Relaxed point defects in YAl2N3 (Cmc21)

Each is one defect in a periodic cell, named by the atoms that it adds and removes. Nearby atoms may have rearranged, and its site needn't be the most stable one. Unless it was free, the lattice is the bulk crystal's, which may come from another functional.

Ni in place of one Al atom (Al23N36NiY12, charge -1, atomic moments summing to 1.8 μB), loosely relaxed in r2SCAN:
72
Lattice="10.1261 0 0 0 0 10.2523 5.0631 -8.6059 5.1262" pbc="T T T"
N 3.146 -0.802 0.558
N 7.01 -0.777 0.555
Al 8.339 -3.776 2.441
Al 11.915 -3.802 2.435
Al 3.335 -0.98 2.431
Al 6.804 -0.943 2.428
Y 5.065 -4.054 2.564
Y 10.13 -1.143 2.568
N 10.124 -4.432 2.726
N 5.082 -1.765 2.675
N 3.067 -4.967 3.125
N 7.067 -4.951 3.115
N 1.998 -2.078 3.136
N 8.143 -2.043 3.138
Al 8.362 -7.663 4.984
Al 11.87 -7.644 4.989
Al 3.27 -4.798 4.99
Al 6.859 -4.81 4.982
Al 1.802 -1.9 4.999
Al 8.337 -1.889 5.002
Y 10.13 -4.575 5.148
Y 5.064 -1.826 5.109
Y 5.061 -7.481 5.257
N 10.115 -6.898 5.258
N 5.065 -4.143 5.255
N 10.136 -1.207 5.279
N 7.034 -6.539 5.601
N 13.167 -6.51 5.692
N 8.139 -3.63 5.688
N 12.117 -3.633 5.691
N 3.139 -0.8 5.705
N 6.992 -0.78 5.679
Ni 6.818 -6.769 7.604
Al 13.308 -6.708 7.559
Al 8.36 -3.766 7.558
Al 11.928 -3.791 7.558
Al 3.332 -0.969 7.565
Al 6.821 -0.945 7.551
Y 10.041 -6.768 7.67
Y 5.116 -4.1 7.681
Y 10.158 -1.071 7.716
N 4.903 -7.482 7.821
N 10.141 -4.435 7.823
N 5.084 -1.738 7.83
N 11.961 -7.805 8.248
N 8.184 -2.022 8.247
N 8.29 -7.894 8.31
N 3.078 -4.964 8.259
N 7.098 -4.886 8.298
N 1.993 -2.065 8.265
Al 11.858 -7.64 10.123
Al 3.28 -4.814 10.12
Al 6.867 -4.803 10.136
Al 1.805 -1.915 10.128
Al 8.347 -1.89 10.118
Al 8.385 -7.657 10.152
Y 5.073 -7.478 10.203
Y 10.116 -4.567 10.242
Y 5.082 -1.837 10.243
N 5.064 -4.155 10.407
N 10.145 -1.237 10.404
N 10.124 -6.863 10.461
N 13.224 -6.553 10.81
N 7.041 -6.543 10.832
N 12.113 -3.658 10.819
N 8.141 -3.619 10.833
Al 6.851 -6.703 12.704
Al 13.405 -6.706 12.686
Y 10.119 -6.766 12.832
N 5.062 -7.365 12.995
N 8.198 -7.833 13.361
N 12.052 -7.811 13.368

Ni in place of one Al atom (Al23N36NiY12, charge +1, atomic moments summing to 1.8 μB), loosely relaxed in r2SCAN:
72
Lattice="10.1261 0 0 0 0 10.2523 5.0631 -8.6059 5.1262" pbc="T T T"
N 3.094 -0.793 0.566
N 7.022 -0.797 0.561
Al 8.358 -3.833 2.442
Al 11.917 -3.822 2.43
Al 3.284 -0.989 2.421
Al 6.84 -0.952 2.427
Y 5.075 -3.985 2.574
Y 10.128 -1.129 2.57
N 10.137 -4.531 2.698
N 5.062 -1.661 2.712
N 3.112 -4.943 3.128
N 1.965 -2.09 3.136
N 8.157 -2.09 3.121
N 7.046 -4.973 3.171
Al 8.395 -7.676 5.024
Al 11.903 -7.667 4.995
Al 3.295 -4.782 4.994
Al 6.849 -4.727 5.024
Al 1.773 -1.915 5.003
Al 8.351 -1.907 4.989
Y 5.064 -7.5 5.133
Y 10.148 -4.627 5.121
Y 5.049 -1.746 5.134
N 10.137 -6.949 5.292
N 5.072 -4.075 5.285
N 10.124 -1.196 5.266
N 7.073 -6.486 5.74
N 13.233 -6.533 5.675
N 12.104 -3.654 5.69
N 8.19 -3.639 5.687
N 3.083 -0.771 5.7
N 7.023 -0.791 5.686
Al 13.375 -6.667 7.54
Al 8.39 -3.804 7.541
Ni 6.81 -6.701 7.579
Al 11.906 -3.807 7.555
Al 6.832 -0.951 7.556
Al 3.272 -0.948 7.572
Y 10.114 -6.833 7.706
Y 5.057 -3.978 7.692
Y 10.112 -1.104 7.698
N 5.041 -7.4 7.806
N 10.139 -4.519 7.837
N 5.051 -1.65 7.835
N 12.09 -7.814 8.247
N 3.098 -4.942 8.246
N 7.062 -4.946 8.225
N 8.155 -7.848 8.251
N 1.949 -2.071 8.252
N 8.141 -2.093 8.262
Al 11.901 -7.66 10.12
Al 8.34 -7.648 10.14
Al 3.285 -4.793 10.116
Al 6.843 -4.801 10.137
Al 1.773 -1.918 10.119
Al 8.341 -1.925 10.13
Y 5.053 -7.491 10.262
Y 10.139 -4.62 10.264
Y 5.065 -1.777 10.253
N 10.116 -6.952 10.384
N 5.074 -4.104 10.379
N 10.117 -1.208 10.407
N 7.027 -6.526 10.826
N 13.215 -6.528 10.816
N 8.155 -3.671 10.82
N 12.107 -3.651 10.815
Al 6.834 -6.693 12.693
Al 13.404 -6.683 12.688
Y 10.119 -6.855 12.819
N 5.059 -7.384 12.967
N 8.138 -7.813 13.417
N 12.084 -7.817 13.378

Ni in place of one Al atom (Al23N36NiY12, charge +3), loosely relaxed in r2SCAN:
72
Lattice="10.1261 0 0 0 0 10.2523 5.0631 -8.6059 5.1262" pbc="T T T"
N 3.051 -0.776 0.578
N 7.016 -0.813 0.582
Al 11.909 -3.831 2.438
Al 3.236 -0.997 2.414
Al 6.846 -0.957 2.439
Al 8.373 -3.864 2.462
Y 5.069 -3.934 2.598
Y 10.102 -1.141 2.586
N 5.029 -1.557 2.749
N 3.133 -4.925 3.14
N 1.931 -2.086 3.142
N 8.142 -2.117 3.135
N 7.026 -4.97 3.197
Al 8.402 -7.682 5.028
Al 11.921 -7.687 5.01
Al 3.306 -4.765 5.007
Al 6.831 -4.691 5.034
Al 1.745 -1.918 5.016
Al 8.349 -1.926 5.003
Y 5.066 -7.506 5.076
Y 10.167 -4.661 5.121
Y 5.031 -1.705 5.17
N 10.144 -6.989 5.311
N 5.074 -4.047 5.317
N 10.105 -1.194 5.27
N 13.254 -6.538 5.678
N 8.205 -3.667 5.704
N 12.098 -3.655 5.695
N 3.044 -0.753 5.698
N 7.038 -0.803 5.705
N 7.078 -6.475 5.775
Al 13.386 -6.603 7.529
Al 8.428 -3.854 7.54
Ni 6.809 -6.694 7.569
Al 11.904 -3.802 7.558
Al 6.825 -0.965 7.566
Al 3.229 -0.935 7.579
Y 10.159 -6.877 7.728
Y 5.062 -3.93 7.714
Y 10.061 -1.132 7.711
N 5.131 -7.331 7.786
N 10.154 -4.576 7.849
N 5.021 -1.618 7.828
N 8.051 -7.795 8.269
N 12.193 -7.819 8.262
N 7.084 -5.038 8.255
N 3.125 -4.907 8.254
N 8.072 -2.18 8.295
N 1.905 -2.062 8.252
Al 11.936 -7.675 10.139
Al 3.298 -4.771 10.134
Al 1.743 -1.913 10.125
Al 8.32 -7.626 10.194
Al 6.84 -4.799 10.201
Al 8.322 -1.952 10.161
Y 5.046 -1.732 10.249
N 10.12 -7.013 10.333
Y 10.156 -4.654 10.292
Y 5.053 -7.5 10.351
N 5.093 -4.067 10.383
N 10.085 -1.194 10.407
N 13.209 -6.504 10.831
N 8.177 -3.696 10.84
N 12.105 -3.641 10.823
N 7.023 -6.513 10.866
Al 6.827 -6.688 12.718
Al 13.403 -6.67 12.701
Y 10.137 -6.9 12.826
N 5.054 -7.406 12.942
N 10.144 -4.583 12.958
N 8.131 -7.802 13.434
N 12.115 -7.839 13.397

Ni in place of one Al atom (Al23N36NiY12, charge -3), loosely relaxed in r2SCAN:
72
Lattice="10.1261 0 0 0 0 10.2523 5.0631 -8.6059 5.1262" pbc="T T T"
N 3.168 -0.83 0.564
N 7.017 -0.772 0.551
Al 11.917 -3.822 2.438
Al 3.335 -0.989 2.448
Al 6.79 -0.928 2.427
Al 8.339 -3.753 2.46
Y 5.074 -4.09 2.588
Y 10.158 -1.18 2.599
N 5.093 -1.799 2.664
N 10.121 -4.424 2.755
N 3.057 -4.99 3.119
N 7.088 -4.933 3.139
N 2.041 -2.124 3.159
N 8.132 -2.019 3.153
Al 8.36 -7.674 5.007
Al 11.867 -7.639 4.991
Al 3.276 -4.812 4.983
Al 6.868 -4.819 5.007
Al 1.816 -1.909 5.014
Al 8.35 -1.865 5.011
Y 5.061 -1.831 5.115
Y 10.128 -4.578 5.169
N 5.063 -4.131 5.222
N 10.115 -6.9 5.264
N 10.158 -1.216 5.291
Y 5.107 -7.468 5.4
N 7.083 -6.523 5.623
N 13.151 -6.503 5.696
N 8.143 -3.605 5.694
N 12.128 -3.646 5.697
N 3.145 -0.822 5.75
N 6.983 -0.771 5.677
Al 13.243 -6.727 7.565
Al 11.945 -3.794 7.565
Al 8.391 -3.714 7.562
Al 3.361 -0.986 7.598
Al 6.826 -0.934 7.555
Y 9.863 -6.758 7.681
Ni 6.372 -6.551 7.653
Y 5.162 -4.203 7.688
Y 10.201 -0.998 7.735
N 4.749 -7.643 7.812
N 10.16 -4.409 7.815
N 5.111 -1.735 7.864
N 11.847 -7.785 8.231
N 8.23 -1.965 8.242
N 3.068 -4.979 8.272
N 7.218 -4.846 8.349
N 2.012 -2.075 8.281
N 8.227 -7.953 8.362
Al 11.837 -7.63 10.11
Y 5.144 -7.416 10.1
Al 3.283 -4.838 10.125
Al 6.89 -4.825 10.146
Al 1.815 -1.933 10.14
Al 8.374 -1.869 10.122
Al 8.37 -7.675 10.167
Y 10.087 -4.562 10.223
Y 5.105 -1.883 10.262
N 5.068 -4.193 10.439
N 10.172 -1.261 10.419
N 10.115 -6.847 10.485
N 13.231 -6.579 10.795
N 12.104 -3.685 10.821
N 7.102 -6.53 10.909
N 8.14 -3.587 10.859
Al 13.422 -6.724 12.677
Y 10.101 -6.758 12.844
Al 6.861 -6.696 12.754
N 5.074 -7.329 13.025
N 8.206 -7.851 13.388
N 12.041 -7.797 13.362

Ni in place of one Al atom (Al23N36NiY12, charge -2, atomic moments summing to 1 μB), loosely relaxed in r2SCAN:
72
Lattice="10.1261 0 0 0 0 10.2523 5.0631 -8.6059 5.1262" pbc="T T T"
N 7.015 -0.773 0.545
N 3.152 -0.806 0.56
Al 8.337 -3.76 2.443
Al 11.923 -3.813 2.431
Al 3.328 -0.975 2.441
Al 6.794 -0.928 2.422
Y 5.066 -4.068 2.566
Y 10.142 -1.176 2.576
N 10.125 -4.416 2.729
N 5.085 -1.777 2.666
N 3.065 -4.983 3.114
N 7.072 -4.937 3.107
N 2.021 -2.104 3.144
N 8.13 -2.028 3.142
Al 8.363 -7.663 4.985
Al 11.867 -7.637 4.986
Al 3.279 -4.805 4.977
Al 6.863 -4.806 4.972
Al 1.812 -1.907 5.003
Al 8.34 -1.877 5.004
Y 10.13 -4.573 5.149
Y 5.058 -1.822 5.106
N 5.067 -4.128 5.23
Y 5.087 -7.466 5.323
N 10.114 -6.892 5.265
N 10.148 -1.224 5.288
N 7.055 -6.521 5.578
N 13.165 -6.505 5.688
N 8.138 -3.618 5.687
N 12.127 -3.644 5.687
N 3.139 -0.811 5.727
N 6.984 -0.771 5.67
Al 6.825 -0.938 7.546
Ni 6.649 -6.685 7.573
Al 13.274 -6.724 7.556
Al 11.95 -3.796 7.554
Al 8.378 -3.736 7.558
Al 3.35 -0.982 7.576
Y 9.921 -6.762 7.686
Y 5.165 -4.152 7.67
Y 10.189 -1.039 7.733
N 4.829 -7.581 7.821
N 10.158 -4.415 7.807
N 5.103 -1.747 7.84
N 11.892 -7.786 8.233
N 8.21 -1.988 8.239
N 8.228 -7.922 8.343
N 3.094 -4.974 8.254
N 7.17 -4.869 8.324
N 2.015 -2.076 8.272
Al 11.841 -7.63 10.111
Y 5.107 -7.482 10.148
Al 3.292 -4.829 10.112
Al 6.886 -4.809 10.147
Al 1.816 -1.924 10.128
Al 8.364 -1.878 10.113
Al 8.368 -7.665 10.159
Y 10.11 -4.553 10.216
Y 5.088 -1.851 10.244
N 5.073 -4.168 10.407
N 10.163 -1.254 10.407
N 10.113 -6.844 10.474
N 13.236 -6.572 10.792
N 12.122 -3.671 10.814
N 8.149 -3.6 10.839
N 7.054 -6.539 10.864
Al 6.846 -6.702 12.725
Al 13.416 -6.721 12.676
Y 10.105 -6.752 12.844
N 5.065 -7.36 13.01
N 8.203 -7.841 13.363
N 12.04 -7.801 13.359

Ni in place of one Al atom (Al23N36NiY12, atomic moments summing to 2.6 μB), loosely relaxed in r2SCAN:
72
Lattice="10.1261 0 0 0 0 10.2523 5.0631 -8.6059 5.1262" pbc="T T T"
N 3.116 -0.798 0.563
N 7.021 -0.789 0.561
Al 8.351 -3.801 2.438
Al 11.909 -3.815 2.431
Al 3.301 -0.984 2.427
Al 6.826 -0.945 2.43
Y 5.066 -4.015 2.567
Y 10.13 -1.134 2.579
N 10.128 -4.496 2.712
N 5.069 -1.697 2.711
N 3.086 -4.955 3.125
N 7.05 -4.949 3.131
N 1.977 -2.087 3.135
N 8.153 -2.064 3.131
Al 8.372 -7.671 4.993
Al 11.889 -7.658 4.994
Al 3.28 -4.794 4.991
Al 6.853 -4.778 4.992
Al 1.784 -1.911 5.002
Al 8.348 -1.901 4.998
Y 10.133 -4.608 5.129
Y 5.058 -1.787 5.138
Y 5.063 -7.484 5.169
N 10.126 -6.93 5.276
N 5.066 -4.112 5.271
N 10.131 -1.196 5.281
N 7.051 -6.523 5.651
N 13.202 -6.524 5.688
N 8.16 -3.64 5.688
N 12.104 -3.65 5.689
N 3.109 -0.791 5.699
N 7.012 -0.787 5.684
Al 8.369 -3.794 7.55
Ni 6.823 -6.716 7.574
Al 13.357 -6.681 7.553
Al 11.911 -3.801 7.556
Al 3.298 -0.96 7.565
Al 6.831 -0.952 7.555
Y 10.079 -6.817 7.691
Y 5.081 -4.021 7.685
Y 10.131 -1.081 7.711
N 4.999 -7.427 7.817
N 10.135 -4.495 7.829
N 5.067 -1.692 7.84
N 12.042 -7.806 8.247
N 8.177 -7.862 8.282
N 3.091 -4.946 8.253
N 7.071 -4.931 8.274
N 1.964 -2.069 8.257
N 8.164 -2.065 8.255
Al 11.886 -7.652 10.122
Al 3.283 -4.801 10.122
Al 6.855 -4.798 10.144
Al 1.784 -1.916 10.124
Al 8.351 -1.908 10.125
Al 8.358 -7.654 10.151
Y 5.073 -7.477 10.231
Y 10.126 -4.597 10.252
Y 5.072 -1.796 10.254
N 10.121 -6.917 10.412
N 5.068 -4.121 10.397
N 10.133 -1.212 10.413
N 7.039 -6.531 10.835
N 13.223 -6.539 10.813
N 12.105 -3.656 10.816
N 8.154 -3.643 10.824
Al 6.848 -6.692 12.7
Al 13.41 -6.695 12.688
Y 10.126 -6.82 12.82
N 5.066 -7.372 12.984
N 8.178 -7.824 13.377
N 12.077 -7.819 13.375

Ni in place of one Al atom (Al23N36NiY12, charge +2, atomic moments summing to 0.9 μB), loosely relaxed in r2SCAN:
72
Lattice="10.1261 0 0 0 0 10.2523 5.0631 -8.6059 5.1262" pbc="T T T"
N 3.076 -0.777 0.559
N 7.011 -0.807 0.56
Al 8.366 -3.848 2.447
Al 11.923 -3.808 2.42
Al 3.259 -0.979 2.402
Al 6.831 -0.952 2.424
Y 5.08 -3.961 2.572
Y 10.093 -1.131 2.56
N 5.037 -1.611 2.727
N 3.129 -4.928 3.114
N 1.936 -2.063 3.118
N 8.136 -2.104 3.119
N 7.039 -4.979 3.175
Al 8.402 -7.672 5.012
Al 11.904 -7.677 4.989
Al 3.305 -4.77 4.983
Al 6.845 -4.724 5.02
Al 1.759 -1.904 4.99
Al 8.346 -1.92 4.986
Y 5.045 -7.498 5.087
Y 10.169 -4.631 5.102
Y 5.04 -1.745 5.151
N 10.141 -6.955 5.29
N 5.08 -4.074 5.293
N 10.111 -1.189 5.255
N 7.054 -6.503 5.737
N 13.223 -6.525 5.661
N 8.201 -3.661 5.685
N 12.115 -3.638 5.673
N 3.071 -0.753 5.673
N 7.028 -0.8 5.686
Al 13.37 -6.636 7.516
Al 8.428 -3.844 7.525
Al 11.92 -3.79 7.537
Al 6.821 -0.966 7.549
Ni 6.801 -6.726 7.564
Al 3.254 -0.938 7.556
Y 10.152 -6.841 7.705
Y 5.088 -3.985 7.693
Y 10.074 -1.135 7.691
N 5.068 -7.338 7.762
N 10.168 -4.537 7.824
N 5.032 -1.656 7.814
N 8.128 -7.781 8.248
N 12.139 -7.817 8.248
N 7.124 -5.037 8.239
N 3.121 -4.919 8.23
N 1.925 -2.053 8.236
N 8.087 -2.161 8.273
Al 11.919 -7.667 10.122
Al 3.3 -4.782 10.108
Al 1.76 -1.906 10.109
Al 8.323 -1.946 10.139
Al 8.346 -7.62 10.163
Al 6.861 -4.814 10.167
Y 5.05 -1.758 10.231
Y 5.057 -7.492 10.3
Y 10.16 -4.621 10.261
N 10.128 -6.963 10.362
N 5.1 -4.094 10.352
N 10.095 -1.206 10.391
N 7.027 -6.526 10.845
N 13.219 -6.515 10.809
N 8.171 -3.687 10.828
N 12.124 -3.637 10.803
Al 6.835 -6.699 12.701
Al 13.406 -6.675 12.68
Y 10.133 -6.859 12.811
N 5.058 -7.408 12.937
N 10.149 -4.538 12.939
N 8.15 -7.808 13.41
N 12.102 -7.834 13.373

Be in place of one Al atom (Al23BeN36Y12, charge +1), loosely relaxed in r2SCAN:
72
Lattice="10.1261 0 0 0 0 10.2523 5.0631 -8.6059 5.1262" pbc="T T T"
N 6.988 -0.851 0.538
N 3.001 -0.737 0.608
Al 11.883 -3.842 2.438
Al 6.838 -0.925 2.42
Al 8.414 -3.778 2.497
Y 10.165 -1.08 2.548
Al 3.232 -0.93 2.475
Y 4.911 -3.862 2.704
N 5.035 -1.565 2.736
N 6.946 -4.88 2.999
N 8.198 -2.02 3.08
N 3.038 -4.983 3.171
N 1.969 -2.124 3.164
Al 6.862 -4.65 4.943
Al 8.402 -1.862 4.941
Al 11.934 -7.707 5.004
Al 3.295 -4.792 5.033
Al 1.764 -1.904 5.034
Al 8.39 -7.608 5.102
Y 10.262 -4.695 5.091
Y 5.129 -7.44 5.219
N 5.075 -4.028 5.238
Y 5.016 -1.683 5.201
N 10.165 -7.008 5.309
N 10.141 -1.145 5.285
N 8.33 -3.632 5.477
N 13.253 -6.548 5.686
N 12.135 -3.639 5.725
N 7.04 -0.812 5.691
N 3.051 -0.749 5.754
N 7.128 -6.28 5.886
N 7.125 -5.352 7.217
Al 8.442 -3.925 7.332
Al 13.426 -6.678 7.563
Al 11.937 -3.806 7.578
Al 6.815 -1.019 7.556
Al 3.222 -0.934 7.61
Be 6.77 -6.924 7.664
Y 10.048 -6.9 7.723
Y 5.205 -4.078 7.712
Y 10.041 -1.104 7.728
N 5.087 -7.39 7.806
N 10.162 -4.581 7.821
N 5.013 -1.679 7.837
N 12.093 -7.79 8.246
N 8.043 -2.297 8.223
N 8.035 -7.827 8.289
N 3.184 -4.912 8.253
N 1.894 -2.057 8.268
Al 8.31 -7.661 10.124
Al 11.913 -7.67 10.118
Al 3.305 -4.788 10.135
Al 8.312 -1.975 10.106
Al 1.724 -1.899 10.126
Y 5.078 -7.476 10.202
Y 10.153 -4.667 10.247
Y 4.996 -1.732 10.266
N 10.111 -6.995 10.395
N 10.064 -1.192 10.366
N 5.107 -4.09 10.457
N 13.224 -6.526 10.827
Al 6.798 -4.755 10.793
N 12.111 -3.644 10.821
N 7.028 -6.543 10.866
N 8.236 -3.681 10.851
Al 6.791 -6.711 12.735
Al 13.411 -6.71 12.709
Y 10.123 -6.916 12.813
N 5.05 -7.393 13.038
N 10.131 -4.589 12.957
N 12.111 -7.891 13.383
N 8.108 -7.774 13.5

Be in place of one Al atom (Al23BeN36Y12, charge +3, atomic moments summing to 1.4 μB), loosely relaxed in r2SCAN:
72
Lattice="10.1261 0 0 0 0 10.2523 5.0631 -8.6059 5.1262" pbc="T T T"
N 7.064 -0.788 0.608
Al 3.302 -1.16 2.238
Al 8.374 -3.792 2.436
Al 11.86 -3.78 2.424
Y 5.022 -4.043 2.513
Al 6.819 -0.944 2.451
Y 10.085 -1.01 2.584
N 10.12 -4.508 2.721
N 5.033 -1.662 2.738
N 3.051 -4.915 3.128
N 1.925 -2.012 3.094
N 7.064 -4.95 3.2
N 8.144 -2.073 3.155
Al 8.601 -7.878 4.907
Al 6.823 -4.386 4.894
Al 11.958 -7.688 5.023
Al 3.252 -4.785 4.984
Al 1.732 -1.877 4.983
Al 8.36 -1.854 5.01
Y 10.128 -4.604 5.136
Y 5.131 -7.382 5.205
Y 5.013 -1.748 5.151
N 10.176 -6.944 5.258
N 5.066 -4.144 5.289
N 10.108 -1.12 5.263
N 13.263 -6.525 5.691
N 8.184 -3.608 5.74
N 12.086 -3.624 5.664
N 3.063 -0.776 5.684
N 6.987 -0.794 5.686
N 7.404 -7.172 6.331
N 7.837 -7.737 7.448
Al 11.863 -3.789 7.537
Al 6.831 -0.976 7.548
Al 13.359 -6.639 7.576
Al 8.347 -3.836 7.6
Al 3.27 -1.002 7.582
Y 10.087 -6.83 7.7
Y 5.04 -4.082 7.688
Y 10.068 -1.023 7.712
Be 6.538 -6.504 7.816
N 10.115 -4.57 7.812
N 5.044 -1.722 7.794
N 5.048 -7.225 7.869
N 12.047 -7.79 8.246
N 1.87 -2.05 8.204
N 7.052 -5.027 8.26
N 3.032 -4.913 8.257
N 8.143 -2.1 8.29
Al 11.875 -7.672 10.118
Al 3.22 -4.788 10.121
Al 6.854 -4.797 10.122
Al 1.765 -1.936 10.066
Al 8.387 -1.883 10.15
Y 10.107 -4.62 10.246
Y 5.244 -1.905 10.163
Y 5.013 -7.394 10.288
N 10.069 -6.98 10.357
N 5.049 -4.191 10.393
N 10.154 -1.09 10.413
Al 8.377 -7.618 10.579
N 3.272 -0.987 10.64
N 8.143 -3.64 10.827
N 12.044 -3.644 10.812
N 7.015 -6.498 10.875
N 13.134 -6.515 10.855
Al 6.833 -6.658 12.742
Al 13.397 -6.668 12.722
Y 10.247 -6.788 12.882
N 5.068 -7.283 13.033
N 8.196 -7.803 13.349
N 12.133 -7.859 13.409

Be in place of one Al atom (Al23BeN36Y12, charge +2, atomic moments summing to 0.7 μB), loosely relaxed in r2SCAN:
72
Lattice="10.1261 0 0 0 0 10.2523 5.0631 -8.6059 5.1262" pbc="T T T"
N 6.977 -0.855 0.544
N 2.998 -0.735 0.612
Al 11.866 -3.837 2.441
Al 6.84 -0.934 2.423
Al 8.431 -3.758 2.464
Al 3.237 -0.949 2.476
Y 10.164 -1.058 2.565
Y 4.866 -3.877 2.674
N 5.036 -1.591 2.729
N 6.943 -4.862 2.938
N 8.206 -2.02 3.084
N 3.01 -4.984 3.185
N 1.958 -2.12 3.166
Al 6.877 -4.575 4.833
Al 8.398 -1.842 4.946
Al 11.935 -7.714 5.008
Al 3.288 -4.803 5.038
Al 1.758 -1.902 5.04
Al 8.416 -7.649 5.073
Y 10.253 -4.689 5.081
Y 5.145 -7.435 5.2
N 5.09 -4.062 5.239
Y 5.012 -1.699 5.19
N 10.157 -7.002 5.314
N 10.137 -1.133 5.293
N 8.306 -3.609 5.493
N 13.271 -6.567 5.691
N 12.127 -3.645 5.726
N 7.024 -0.811 5.695
N 3.056 -0.758 5.761
N 7.199 -6.168 5.876
N 7.216 -5.521 7.152
Al 8.456 -3.871 7.329
Al 13.433 -6.675 7.569
Al 11.923 -3.8 7.574
Al 3.215 -0.952 7.611
Al 6.803 -1.02 7.56
Y 10.074 -6.926 7.731
Y 5.19 -4.069 7.727
Y 10.036 -1.082 7.732
N 5.115 -7.344 7.834
Be 6.772 -6.995 7.801
N 10.134 -4.597 7.809
N 5.003 -1.718 7.844
N 3.185 -4.896 8.245
N 8.042 -2.284 8.227
N 8.061 -7.852 8.302
N 12.113 -7.798 8.256
N 1.872 -2.057 8.271
Al 8.322 -7.672 10.137
Al 11.906 -7.67 10.128
Al 3.295 -4.785 10.135
Al 8.311 -1.961 10.11
Al 1.715 -1.894 10.129
Y 5.051 -7.462 10.246
Y 10.158 -4.673 10.245
Y 5 -1.747 10.271
N 10.11 -6.994 10.396
N 5.107 -4.106 10.447
N 10.058 -1.157 10.368
N 7.032 -6.544 10.848
N 13.2 -6.513 10.839
Al 6.801 -4.751 10.826
N 8.242 -3.674 10.832
N 12.112 -3.633 10.826
Al 6.795 -6.715 12.715
Al 13.39 -6.704 12.72
Y 10.129 -6.906 12.805
N 5.047 -7.368 13.033
N 10.12 -4.589 12.952
N 12.099 -7.896 13.389
N 8.103 -7.776 13.492
